Relaxed structures: R3m MoS2(0001) on P42/mnm GeO2(110)

4 cells of MoS2(0001) on 2 of GeO2(110), with [10-10] along [001]; the film is strained by +4.5% and −2.1% in the plane and −0.1% along its normal. The learned potential PET-MAD placed the film on the substrate, for up to three pairs of terminations. DFT then relaxed up to 6 Å on each side of the interface, with the rest of the substrate held and the rest of the film rigid, and the same atoms of each slab alone.

The strained slab of R3m MoS2(0001) alone (16 Mo and 32 S atoms), relaxed in r2SCAN+rVV10:
48
Lattice="5.7505 0 0 0 6.2219 0 0 0 34.56" pbc="T T F"
S 4.37 0.753 6.505
S 1.495 2.308 6.505
S 4.37 3.864 6.505
S 1.495 5.419 6.505
Mo 0.52 0.753 8.046
Mo 3.396 2.309 8.046
Mo 0.52 3.864 8.046
Mo 3.396 5.42 8.046
S 4.37 0.752 9.587
S 1.495 2.308 9.587
S 4.37 3.864 9.587
S 1.495 5.419 9.587
S 2.506 0.759 12.645
S 5.381 2.315 12.645
S 2.506 3.87 12.645
S 5.381 5.426 12.645
Mo 4.407 0.758 14.191
Mo 1.532 2.314 14.191
Mo 4.407 3.869 14.191
Mo 1.532 5.425 14.191
S 2.504 0.758 15.737
S 5.379 2.313 15.737
S 2.504 3.869 15.737
S 5.379 5.424 15.737
S 0.589 0.759 18.839
S 3.464 2.315 18.839
S 0.589 3.87 18.839
S 3.464 5.426 18.839
Mo 2.49 0.758 20.385
Mo 5.366 2.314 20.385
Mo 2.49 3.869 20.385
Mo 5.366 5.425 20.385
S 0.587 0.758 21.931
S 3.462 2.313 21.931
S 0.587 3.869 21.931
S 3.462 5.424 21.931
S 4.473 0.763 24.962
S 1.598 2.318 24.962
S 4.473 3.874 24.962
S 1.598 5.429 24.962
Mo 0.623 0.76 26.506
Mo 3.498 2.316 26.506
Mo 0.623 3.871 26.506
Mo 3.498 5.426 26.506
S 4.472 0.76 28.052
S 1.597 2.316 28.052
S 4.472 3.872 28.052
S 1.597 5.427 28.052
